Relaxed structures: amorphous SiO2/HfO2 with an oxide layer of 50% Bi and 50% Ta

Each slab has the added oxide between SiO2 below and HfO2 above. Learned potentials melted, quenched and relaxed it. DFT then relaxed only its middle, for up to 12 steps.

A slab (Bi4Hf24O112Si24Ta4), relaxed in r2SCAN:
168
Lattice="10.5 0 0 0 10.5 0 0 0 30" pbc="T T F"
O 7.79 6.24 5.441
O 10.41 6.859 5.431
O 4.939 6.402 5.492
O 6.233 4.165 5.666
O 9.533 4.225 5.771
O 2.525 7.428 5.816
O 0.733 9.463 5.802
O 2.498 0.951 5.981
Si 6.339 5.727 5.996
Si 9.263 5.832 6.023
O 10.414 1.648 6.087
O 7.831 2.153 6.062
O 5.089 1.95 6.225
Si 0.988 7.881 6.151
Si 1.001 0.464 6.429
Si 6.422 2.822 6.533
Si 9.294 2.764 6.497
Si 3.802 6.824 6.608
Si 3.625 1.691 6.892
O 2.949 3.075 7.379
O 3.467 5.588 7.641
O 6.349 5.993 7.603
O 9.305 6.053 7.648
O 4.55 7.909 7.573
O 0.857 7.606 7.754
O 0.977 0.293 8.034
O 1.061 4.887 7.99
O 3.947 0.714 8.126
O 9.174 3.035 8.12
O 6.599 3.22 8.12
O 7.126 8.416 8.077
Si 2.572 4.368 8.253
Si 5.906 7.375 8.308
Si 0.24 6.236 8.383
O 9.079 9.995 8.766
O 6.504 0.295 8.871
Si 7.905 3.385 9.097
Si 7.565 9.588 9.096
Si 0.074 10.4 9.337
Si 4.949 0.552 9.4
O 3.023 4.279 9.781
O 7.957 4.807 9.899
O 0.027 6.402 9.937
O 5.676 7.078 9.868
O 4.434 9.68 10.157
O 7.929 2.27 10.274
O 0.696 9.233 10.286
O 0.09 1.101 10.427
O 4.84 1.768 10.442
O 7.421 8.921 10.607
O 1.014 3.341 11.058
Si 6.45 7.719 11.127
Si 2.357 4.228 11.224
Si 7.978 5.125 11.503
Si 0.206 6.182 11.507
Si 0.327 2.048 11.705
Si 4.085 9.272 11.682
O 1.71 5.634 11.766
O 2.651 8.509 11.838
Si 1.062 8.858 11.824
Si 7.883 2.331 11.898
O 7.246 6.52 11.866
O 9.513 5.247 12.034
O 0.163 7.591 12.247
O 5.29 8.233 12.157
O 7.319 3.851 12.264
O 9.412 2.256 12.432
O 3.385 3.838 12.376
O 6.951 1.232 12.553
Bi 4.899 1.888 12.581
O 4.05 10.488 12.699
O 1.332 1.732 12.983
O 0.636 9.864 13.022
Si 1.106 0.511 14.053
Bi 2.22 4.465 14.265
O 2.411 0.12 14.909
Bi 4.665 7.409 14.901
O 1.15 6.249 15.091
O 0.007 0.917 15.221
O 4.015 5.092 15.27
O 5.038 2.068 15.411
O 4.68 9.557 15.615
O 2.262 2.86 15.689
O 8.408 8.96 15.736
O 9.93 3.46 16.001
O 6.969 4.18 15.997
O 7.84 1.042 16.084
O 6.276 6.989 16.084
O 0.599 9.098 16.175
O 2.943 7.844 16.282
Hf 5.148 3.786 16.392
Hf 5.798 0.565 16.495
Ta 9.395 10.273 16.516
Ta 0.94 7.252 16.567
Ta 2.862 9.792 16.572
Ta 0.837 2.472 16.8
Hf 8.215 2.935 16.857
O 9.624 6.682 17.008
Hf 7.618 7.753 17.272
O 1.632 0.791 17.481
O 6.697 9.564 17.649
O 4.113 0.181 17.738
O 6.105 2.248 17.817
O 9.608 1.577 17.873
O 1.326 3.664 18.16
O 9.283 9.322 18.169
O 1.385 6.416 18.265
O 5.004 4.467 18.355
O 2.096 9.024 18.365
O 8.818 3.984 18.584
O 5.966 7.359 18.777
Hf 10.007 5.72 18.908
O 8.396 6.937 19.145
Hf 2.047 0.353 19.5
Bi 5.557 9.331 19.495
O 3.421 1.914 19.744
Hf 5.65 2.868 19.814
Hf 5.217 5.838 19.809
Hf 9.271 2.567 19.963
Hf 2.073 3.395 20.041
Hf 1.986 7.869 20.047
O 0.702 1.785 20.107
O 7.393 1.945 20.111
Hf 9.181 8.577 20.057
O 3.633 6.916 20.22
O 0.112 7.048 20.339
O 6.689 4.527 20.437
O 0.132 4.31 20.452
O 3.809 4.335 20.548
O 7.444 9.504 20.519
O 0.438 9.64 20.451
O 3.29 9.64 20.522
O 1.96 3.105 22.137
O 5.458 3.104 22.137
O 8.958 3.105 22.138
O 1.957 8.355 22.139
O 5.459 8.355 22.14
O 8.958 8.355 22.14
O 1.96 0.38 22.333
O 5.461 0.379 22.333
O 8.958 0.379 22.338
O 1.962 5.63 22.33
O 5.458 5.63 22.334
O 8.96 5.628 22.337
Hf 0.21 4.516 22.621
Hf 3.71 4.516 22.622
Hf 7.208 4.516 22.622
Hf 0.209 9.765 22.625
Hf 3.709 9.767 22.622
Hf 7.209 9.766 22.627
Hf 1.96 1.852 23.72
Hf 5.46 1.85 23.721
Hf 8.959 1.851 23.722
Hf 1.961 7.1 23.721
Hf 5.459 7.1 23.723
Hf 8.96 7.1 23.723
O 0.21 0.703 24.148
O 3.711 0.704 24.147
O 0.21 3.142 24.091
O 3.709 3.144 24.093
O 7.205 3.143 24.093
O 0.212 5.951 24.146
O 3.71 5.953 24.149
O 7.208 5.954 24.147
O 0.209 8.39 24.095
O 3.705 8.394 24.092
O 7.209 8.393 24.098
O 7.208 0.703 24.152

A slab (Bi4Hf24O112Si24Ta4), relaxed in r2SCAN:
168
Lattice="10.5 0 0 0 10.5 0 0 0 30" pbc="T T F"
O 7.074 5.351 5.395
O 8.519 3.264 5.466
O 4.987 6.878 5.555
O 9.658 9.838 5.586
O 0.181 1.954 5.734
O 0.359 4.674 5.747
O 5.812 2.971 5.833
O 2.232 6.563 5.825
O 10.15 7.222 5.758
O 7.643 7.976 5.835
O 3.707 4.437 5.87
Si 6.57 6.749 6.045
Si 7.146 3.866 6.063
Si 9.993 3.36 6.157
Si 3.713 6.039 6.218
Si 0.732 6.16 6.326
Si 9.18 8.419 6.262
Si 0.029 0.477 6.386
O 3.584 1.677 6.478
Si 4.358 3.107 6.567
O 1.559 10.446 6.594
Si 2.772 0.63 7.436
O 6.54 6.491 7.634
O 7.267 3.893 7.688
O 9.779 0.637 7.83
O 9.819 3.483 7.769
O 3.912 6.239 7.822
O 9.44 8.628 7.881
O 0.684 6.24 7.956
O 3.672 9.899 8.038
O 4.418 3.445 8.137
Si 8.556 4.02 8.643
Si 5.299 6.483 8.646
O 2.139 1.494 8.665
Si 9.726 9.904 8.907
O 8.817 5.601 8.966
Si 10.317 6.166 9.309
O 5.244 7.998 9.255
Si 4.187 9.239 9.435
Si 4.53 3.847 9.681
O 5.444 5.249 9.718
O 0.619 10.143 9.77
O 8.441 3.087 9.965
O 8.493 9.967 9.955
Si 1.451 1.045 10.06
O 10.331 7.554 10.18
O 0.436 5.067 10.327
O 2.968 8.58 10.274
O 4.927 10.379 10.316
O 5.047 2.483 10.376
O 3.166 4.212 10.468
O 0.358 2.108 10.574
O 2.716 1.014 11.076
Si 4.37 1.193 11.135
Si 9.397 2.491 11.148
Si 8.416 10.126 11.591
O 3.345 6.419 11.772
Si 10.456 7.817 11.807
Si 2.967 7.992 11.801
O 8.758 1.199 11.886
Si 0.173 4.924 11.927
Si 3.091 4.825 11.989
O 9.602 3.731 12.197
Bi 6.022 7.883 12.204
O 9.511 9.055 12.187
O 1.447 8.179 12.341
O 7.031 9.745 12.299
O 10.03 6.351 12.435
O 1.593 4.606 12.585
O 4.814 1.338 12.652
O 4.127 8.698 12.676
O 4.153 4.156 12.96
Bi 7.551 5.312 14.035
O 6.456 7.165 14.091
Hf 4.764 2.614 14.157
O 6.471 3.565 14.604
O 0.136 2.712 15.127
O 10.262 7.862 15.058
O 2.958 2.318 15.159
O 5.201 0.998 15.351
O 2.696 7.409 15.54
Si 1.587 3.117 15.648
O 2.014 4.672 15.566
O 1.989 10.372 15.601
Ta 1.316 8.659 15.695
Bi 6.567 9.795 15.691
O 8.513 5.585 15.834
Bi 8.601 2.631 16.236
O 4.504 5.172 16.641
O 8.022 0.515 16.702
Hf 3.595 0.729 16.668
Ta 2.842 5.963 16.815
Hf 9.48 6.969 16.858
O 8.147 8.405 17.129
O 4.939 9.643 17.08
O 1.532 2.748 17.298
O 0.654 8.503 17.406
O 0.828 5.762 17.55
O 6.997 3.552 17.636
O 4.26 2.225 17.732
O 9.538 3.625 18.029
Hf 4.932 3.957 18.265
O 3.118 7.144 18.279
O 2.857 10.229 18.473
Ta 0.996 4.025 18.575
Hf 8.144 9.82 18.643
O 9.943 0.473 18.719
O 2.9 4.647 18.701
O 9.101 6.013 18.703
O 6.437 0.489 18.811
O 6.35 5.657 18.832
Ta 7.904 4.432 19.085
Hf 1.021 9.627 19.243
Hf 4.813 9.633 19.232
O 6.659 8.544 19.475
O 9.525 8.596 19.587
O 5.815 3.383 19.948
O 0.747 2.969 20.056
Hf 2.855 6.565 20.206
O 8.288 2.944 20.266
O 1.321 7.975 20.322
Hf 9.885 1.565 20.445
Hf 6.103 6.852 20.42
Hf 9.957 6.86 20.415
O 4.351 8.045 20.378
Hf 6.43 1.602 20.463
O 0.999 5.503 20.559
O 4.808 0.361 20.803
O 8.143 0.363 20.799
O 0.9 0.239 20.872
O 4.526 5.583 20.86
O 8.034 5.737 20.852
O 2.823 1.504 22.512
O 6.328 1.5 22.511
O 9.826 1.503 22.515
O 2.823 6.754 22.513
O 6.328 6.751 22.508
O 9.829 6.752 22.509
O 2.826 4.225 22.708
O 6.326 4.223 22.701
O 9.827 4.223 22.71
O 2.825 9.476 22.71
O 6.327 9.472 22.704
O 9.825 9.475 22.705
Hf 1.074 0.09 22.997
Hf 4.577 0.088 22.994
Hf 8.076 0.09 22.995
Hf 1.077 5.34 22.997
Hf 4.576 5.339 22.992
Hf 8.077 5.338 22.991
Hf 2.826 2.752 24.097
Hf 6.326 2.753 24.094
Hf 9.825 2.752 24.101
Hf 2.825 8.003 24.098
Hf 6.327 8.001 24.094
Hf 9.825 8.001 24.095
O 1.076 1.458 24.472
O 4.575 1.456 24.466
O 8.076 1.457 24.471
O 1.077 3.9 24.524
O 4.577 3.898 24.52
O 8.072 3.9 24.521
O 1.074 6.707 24.471
O 4.578 6.705 24.467
O 8.077 6.707 24.464
O 4.577 9.147 24.521
O 8.075 9.149 24.522
O 1.073 9.15 24.522

A slab (Bi4Hf24O112Si24Ta4), relaxed in r2SCAN:
168
Lattice="10.5 0 0 0 10.5 0 0 0 30" pbc="T T F"
O 1.726 0.815 5.395
O 8.563 4.352 5.449
O 8.873 7.211 5.528
O 9.904 9.843 5.516
O 4.494 1.259 5.594
O 7.326 1.817 5.719
O 9.898 2.016 5.753
O 2.766 3.223 5.776
O 5.592 3.574 6
Si 0.227 0.651 6.057
Si 2.967 1.622 6.087
Si 8.563 2.838 6.134
Si 8.208 5.837 6.105
O 6.58 5.995 6.057
Si 5.797 2.002 6.262
O 1.761 5.754 6.281
Si 9.53 8.482 6.344
Si 2.728 4.519 6.73
Si 5.654 4.928 6.866
O 0.451 7.987 6.898
O 4.114 5.325 6.991
Si 1.43 6.865 7.432
O 8.553 8.902 7.557
O 0.432 0.506 7.673
O 2.876 1.287 7.681
O 8.455 3.114 7.748
O 8.64 5.703 7.675
O 5.712 1.647 7.833
O 4.426 9.731 7.908
O 2.188 3.916 8.145
O 2.737 7.598 8.062
O 6.353 4.644 8.312
Si 7.969 4.474 8.522
Si 5.346 0.329 8.702
Si 1.719 0.686 8.656
O 0.811 6.047 8.684
Si 3.439 8.808 8.804
O 6.681 10.021 8.975
Si 8.082 9.222 9.055
O 2.229 9.783 9.298
Si 1.792 4.932 9.383
O 7.905 7.804 9.845
O 9.152 10.097 9.911
O 1.329 1.576 9.952
O 3.223 5.446 9.987
O 4.364 8.228 9.986
O 4.691 0.724 10.135
O 8.077 4.378 10.106
O 0.939 4.397 10.63
O 5.511 4.794 11.246
Si 7.143 4.654 11.428
Si 3.978 5.333 11.426
Si 7.773 7.646 11.462
Si 4.751 8.177 11.549
Si 9.265 10.192 11.532
Si 1.373 1.308 11.562
Si 4.408 0.581 11.742
O 0.307 0.103 11.927
O 7.775 6.092 11.916
O 6.325 8.23 11.854
O 2.915 1.137 12.007
O 8.223 0.805 12.066
O 4.102 6.809 12.107
O 8.887 8.684 12.107
Si 1.321 4.148 12.195
O 4.209 9.532 12.231
O 7.369 3.341 12.329
O 2.946 4.436 12.339
O 0.909 2.594 12.424
O 5.629 1.315 12.509
Si 7.166 1.805 12.849
O 0.436 5.018 13.21
O 7.516 1.748 14.41
Bi 1.714 8.56 14.501
O 8.208 5.399 14.632
O 2.833 6.75 14.567
Ta 9.924 5.185 14.876
O 4.811 4.189 15.225
O 10.461 7.036 15.204
O 2.829 10.241 15.181
Bi 9.376 1.279 15.429
O 10.206 3.305 15.434
Ta 3.705 5.576 15.737
O 4.82 6.65 16.649
O 1.363 8.6 16.595
Bi 6.966 6.993 16.656
O 1.226 1.541 16.831
Bi 5.839 2.993 16.835
O 4.095 1.667 16.903
O 10.361 5.332 16.903
Ta 2.864 0.313 16.984
O 2.51 4.83 16.977
O 8.337 1.563 17.099
Ta 0.082 7.298 17.215
O 9.017 8.328 17.186
Hf 0.897 3.423 17.298
O 7.471 5.141 17.38
O 4.02 9.435 17.628
O 4.869 3.817 18.559
O 9.89 3.263 18.668
O 1.473 7.095 18.717
O 6.84 7.377 18.765
O 1.996 10.274 18.841
O 1.954 3.405 19
O 9.495 6.752 18.979
O 7.166 10.326 19.032
O 9.749 10.267 18.961
O 7.323 3.139 19.062
Hf 8.501 4.852 19.14
O 4.122 6.731 19.145
Hf 8.522 1.42 19.155
Hf 3.12 8.522 19.16
Hf 3.352 4.915 19.338
Hf 8.479 8.68 19.341
O 4.794 1.558 20.267
O 4.683 8.789 20.439
Hf 5.843 3.222 20.458
Hf 5.761 6.886 20.458
Hf 0.717 10.387 20.453
O 9.927 1.601 20.635
Hf 0.668 3.195 20.556
O 9.979 4.946 20.65
Hf 0.471 6.779 20.554
Hf 5.86 10.445 20.562
O 7.242 5.248 20.706
O 4.71 4.939 20.824
O 9.951 8.545 20.753
O 2.011 5.188 20.909
O 1.976 8.559 20.918
O 7.271 1.547 20.994
O 1.889 1.558 21.028
O 7.205 8.516 20.991
O 0.836 3.331 22.605
O 6.086 3.331 22.611
O 0.834 6.833 22.607
O 6.083 6.834 22.612
O 0.833 10.331 22.606
O 6.082 10.332 22.612
O 3.365 3.332 22.805
O 8.613 3.333 22.809
O 3.362 6.832 22.806
O 8.611 6.835 22.809
O 3.361 10.333 22.806
O 8.611 10.333 22.809
Hf 2.251 1.583 23.089
Hf 7.5 1.583 23.097
Hf 2.252 5.081 23.09
Hf 7.501 5.083 23.096
Hf 2.249 8.582 23.09
Hf 7.498 8.584 23.099
Hf 4.836 3.331 24.196
Hf 10.088 3.332 24.193
Hf 4.834 6.831 24.196
Hf 10.087 6.833 24.193
Hf 4.833 10.332 24.196
Hf 10.087 10.332 24.193
O 0.882 1.583 24.561
O 3.689 1.583 24.619
O 6.131 1.582 24.569
O 8.941 1.583 24.622
O 0.883 5.08 24.561
O 3.69 5.082 24.62
O 6.131 5.082 24.566
O 8.943 5.085 24.621
O 0.882 8.583 24.564
O 3.689 8.582 24.618
O 6.13 8.582 24.571
O 8.942 8.584 24.622

A slab (Bi4Hf24O112Si24Ta4), relaxed in r2SCAN:
168
Lattice="10.5 0 0 0 10.5 0 0 0 30" pbc="T T F"
O 9.453 1.031 5.422
O 2.692 1.472 5.435
O 0.976 9.902 5.414
O 9.105 8.671 5.621
O 3.424 9.337 5.607
O 3.265 4.152 5.657
O 4.354 6.725 5.68
O 8.498 3.562 5.804
Si 9.963 10.041 5.934
Si 2.359 10.477 6.029
O 0.69 3.065 6.053
O 5.934 4.643 6.092
O 8.193 6.123 6.148
Si 9.647 2.476 6.217
Si 2.338 2.895 6.185
Si 4.397 5.188 6.295
Si 4.208 8.184 6.427
Si 7.524 4.675 6.532
O 5.645 8.907 6.706
Si 8.807 7.499 6.754
O 10.143 7.243 7.617
O 9.979 10.101 7.556
O 2.252 0.192 7.662
O 2.799 2.696 7.741
O 9.347 2.107 7.78
O 3.351 7.867 7.78
O 7.481 0.161 7.908
O 3.961 5.355 7.864
O 7.769 8.031 7.861
Si 6.704 9.219 7.891
O 7.533 4.379 8.119
Si 9.003 0.622 8.337
Si 2.952 1.328 8.606
Si 3.072 6.487 8.616
O 1.5 6.109 8.749
O 4.458 0.77 8.87
Si 0.023 6.709 9.069
O 5.847 9.091 9.266
O 9.391 5.66 9.5
Si 8.216 4.548 9.607
O 9.223 0.539 9.899
Si 4.707 10.025 9.946
O 2.283 1.657 10.041
O 3.709 6.686 10.098
O 0.126 7.835 10.237
O 3.283 9.301 10.254
O 9.006 3.347 10.395
O 3.362 4.088 10.57
O 6.977 4.941 10.572
Si 2.484 2.827 11.143
Si 3.572 5.51 11.278
O 1.039 3.466 11.449
O 5.249 10.456 11.382
Si 8.953 0.518 11.485
Si 9.973 3.209 11.718
Ta 2.706 8.132 11.7
Si 10.167 8.197 11.781
O 7.474 0.935 11.893
O 9.22 9.486 11.913
Si 6.306 4.855 12.048
O 4.932 5.711 12.099
O 2.333 6.188 12.054
O 9.901 1.644 12.177
O 3.324 2.299 12.409
O 9.483 6.894 12.398
O 5.806 3.387 12.462
O 1.049 8.671 12.491
Si 6.227 0.201 12.632
O 9.533 4.274 12.853
O 3.897 8.425 12.903
O 7.297 5.549 13.107
Si 4.668 2.585 13.327
Si 8.898 5.698 13.327
O 5.415 1.188 13.632
O 6.803 9.553 13.598
O 4.197 3.335 14.653
O 9.109 6.079 14.864
O 4.415 9.652 15.21
Bi 6.412 9.908 15.646
Bi 0.044 10.023 15.643
O 1.937 0.659 15.8
Bi 4.77 6.355 15.839
O 6.788 7.728 15.937
O 7.083 2.265 15.96
O 1.636 8.679 16.25
Bi 2.986 2.841 16.361
O 6.589 5.256 16.423
Ta 8.253 6.624 16.55
Ta 3.112 9.777 16.554
O 9.409 8.079 16.883
O 9.779 0.867 16.977
O 4.205 1.164 17.025
Ta 7.223 3.531 17.148
O 3.98 4.738 17.057
O 8.913 4.68 17.068
O 4.205 7.999 17.119
O 8.144 6.605 18.534
O 8.328 2.778 18.636
O 5.854 3.179 18.575
O 3.053 9.872 18.583
O 0.383 2.931 18.844
O 3.21 2.876 18.835
O 8.332 9.863 18.812
O 0.218 6.336 18.9
O 3.044 6.399 18.945
O 5.545 6.381 18.913
O 0.365 9.804 18.855
O 5.555 9.875 18.938
Hf 9.599 1.028 18.965
Hf 9.677 4.576 19.049
Hf 4.291 1.064 19.097
Hf 9.546 8.181 19.072
Hf 4.221 4.731 19.153
Hf 4.294 8.065 19.182
Hf 6.947 6.413 20.345
Hf 7.007 9.881 20.347
Hf 1.719 2.858 20.37
Hf 6.991 2.884 20.374
O 8.121 4.667 20.362
Hf 1.643 6.386 20.379
Hf 1.661 9.862 20.371
O 2.846 1.049 20.521
O 8.094 1.168 20.533
O 2.8 4.606 20.63
O 8.118 8.097 20.583
O 2.83 8.21 20.606
O 5.561 1.311 20.716
O 0.321 1.119 20.763
O 0.315 4.605 20.824
O 5.581 4.586 20.805
O 0.301 8.126 20.8
O 5.598 8.106 20.826
O 1.463 2.889 22.476
O 6.713 2.888 22.477
O 1.462 6.383 22.474
O 6.712 6.385 22.479
O 1.461 9.888 22.471
O 6.71 9.886 22.476
O 4.184 2.884 22.665
O 9.435 2.892 22.672
O 4.184 6.381 22.67
O 9.433 6.387 22.67
O 4.183 9.882 22.668
O 9.433 9.888 22.672
Hf 0.049 1.139 22.958
Hf 5.3 1.134 22.958
Hf 0.052 4.639 22.96
Hf 5.302 4.633 22.958
Hf 0.047 8.137 22.955
Hf 5.298 8.133 22.959
Hf 2.716 2.883 24.059
Hf 7.965 2.888 24.063
Hf 2.713 6.38 24.059
Hf 7.965 6.385 24.062
Hf 2.711 9.882 24.056
Hf 7.961 9.886 24.062
O 1.419 1.134 24.431
O 6.668 1.137 24.434
O 1.421 4.637 24.435
O 6.67 4.636 24.435
O 1.417 8.138 24.427
O 6.667 8.139 24.434
O 3.86 1.133 24.481
O 9.11 1.138 24.483
O 3.863 4.63 24.484
O 9.113 4.639 24.488
O 3.858 8.131 24.483
O 9.109 8.135 24.484

A slab (Bi4Hf24O112Si24Ta4), relaxed in r2SCAN:
168
Lattice="10.5 0 0 0 10.5 0 0 0 30" pbc="T T F"
O 9.097 1.572 5.343
O 8.231 4.339 5.432
O 7.171 6.848 5.433
O 8.261 9.441 5.489
O 0.413 10.182 5.732
Si 9.341 0.075 5.994
Si 8.939 3.014 6.135
O 5.529 4.785 6.104
Si 7.1 5.345 6.113
Si 7.196 8.347 6.121
O 5.653 8.899 6.139
O 3.192 10.084 6.084
O 5.599 0.946 6.317
O 10.487 3.394 6.646
O 2.897 3.779 6.556
Si 4.717 10.113 6.704
Si 1.708 10.411 6.716
O 1.726 1.472 7.155
O 7.702 2.66 7.159
Si 1.526 3.075 7.22
Si 4.393 4.19 7.162
Si 6.295 1.896 7.456
O 9.164 0.213 7.612
O 7.541 5.536 7.673
O 7.702 8.119 7.65
O 5.116 2.912 7.858
O 1.435 9.415 7.972
O 4.487 10.1 8.313
O 4.138 5.215 8.395
O 6.744 0.899 8.647
Si 7.386 6.855 8.617
O 1.603 3.578 8.753
Si 8.28 0.438 8.932
O 5.848 6.997 9.116
O 8.995 1.744 9.581
Si 1.385 9.277 9.599
Si 4.911 5.831 9.703
O 8.193 6.31 9.947
O 8.138 9.695 9.937
Si 4.209 9.818 9.879
O 2.907 8.86 9.999
O 0.914 0.174 10.32
Si 1.756 3.833 10.338
O 0.372 8.164 10.259
O 6.033 4.812 10.394
O 5.548 9.217 10.542
O 3.806 0.675 10.604
O 1.607 5.388 10.783
O 3.96 6.413 10.845
Si 9.444 2.537 10.903
O 0.408 3.166 10.908
O 3.17 3.374 10.94
Si 7.559 5.152 10.946
Bi 4.982 2.284 11.024
O 8.344 3.736 11.101
Si 7.002 9.594 11.118
Si 2.638 6.157 11.78
Si 0.501 0.429 11.888
O 6.949 0.504 11.903
Si 0.325 8.004 11.908
O 9.664 1.372 12.032
O 7.466 8.387 12.028
O 1.797 7.457 12.301
O 7.444 5.786 12.43
O 0.132 9.49 12.54
O 9.652 7.131 12.63
O 1.78 1.022 12.676
Si 8.044 7.216 12.945
O 5.049 2.03 13.129
O 3.071 5.469 13.152
Hf 6.521 0.767 13.853
Si 1.927 1.501 14.211
O 5.711 9.561 14.21
O 2.344 3.049 14.341
Bi 4.168 4.121 14.271
O 7.495 7.511 14.436
O 8.323 0.005 14.73
O 0.381 1.358 14.802
O 4.915 7.18 15.027
O 2.876 0.601 15.148
Si 6.15 8.245 15.078
O 6.808 2.19 15.284
Ta 9.688 0.377 15.882
O 9.008 4.117 16.031
Bi 3.097 7.383 16.045
O 3.317 4.957 16.1
Bi 0.7 3.946 16.422
Ta 7.526 3.242 16.62
O 6.397 8.759 16.588
O 6.164 4.547 16.713
O 10.472 9.468 16.9
O 3.649 9.238 16.998
Hf 3.044 0.737 17.125
O 9.006 1.595 17.068
O 1.371 1.882 17.33
O 0.374 5.925 17.268
O 4.479 2.224 17.409
Hf 4.453 4.902 17.766
O 4.242 6.899 17.896
Hf 5.37 8.812 18.274
O 7.201 2.848 18.515
O 0.105 3.734 18.597
O 2.642 4.42 18.695
O 1.788 0.04 18.82
O 4.298 0.203 18.787
Hf 0.457 8.912 18.82
O 6.674 0.215 18.88
O 1.694 7.273 18.871
O 6.597 7.398 18.936
Ta 5.421 1.809 19.085
Ta 0.293 5.665 19.11
Hf 0.296 1.767 19.192
O 5.102 3.778 19.421
O 9.711 7.462 19.474
O 9.738 10.391 19.509
O 8.994 5.213 19.8
Hf 7.835 7.069 20.333
O 4.134 8.772 20.261
Hf 3.003 0.005 20.45
Hf 7.99 0.315 20.401
O 9.156 2.193 20.371
Hf 7.771 3.709 20.359
O 4.056 1.849 20.525
Hf 3.259 3.85 20.485
Hf 2.946 7.178 20.468
O 1.518 1.966 20.743
O 1.363 5.488 20.809
O 4.038 5.624 20.814
O 6.64 1.932 20.866
O 1.53 8.986 20.868
O 7.262 8.997 20.931
O 6.806 5.422 20.965
O 2.663 0.22 22.525
O 7.915 0.227 22.531
O 2.665 3.724 22.526
O 7.915 3.718 22.531
O 2.665 7.222 22.53
O 7.914 7.222 22.53
O 0.136 0.221 22.72
O 5.387 0.223 22.721
O 0.137 3.723 22.722
O 5.387 3.721 22.724
O 0.136 7.222 22.724
O 5.388 7.221 22.725
Hf 1.252 1.972 23.006
Hf 6.505 1.972 23.017
Hf 1.253 5.473 23.012
Hf 6.502 5.471 23.014
Hf 1.252 8.972 23.01
Hf 6.502 8.973 23.012
Hf 3.916 0.22 24.11
Hf 9.168 0.221 24.115
Hf 3.915 3.72 24.113
Hf 9.168 3.721 24.115
Hf 3.917 7.22 24.114
Hf 9.167 7.221 24.114
O 2.622 1.973 24.48
O 5.063 1.969 24.539
O 7.872 1.975 24.494
O 10.316 1.971 24.535
O 2.622 5.472 24.487
O 5.063 5.47 24.538
O 7.872 5.473 24.487
O 10.314 5.472 24.538
O 2.622 8.976 24.485
O 5.062 8.971 24.536
O 7.872 8.975 24.485
O 10.314 8.972 24.538
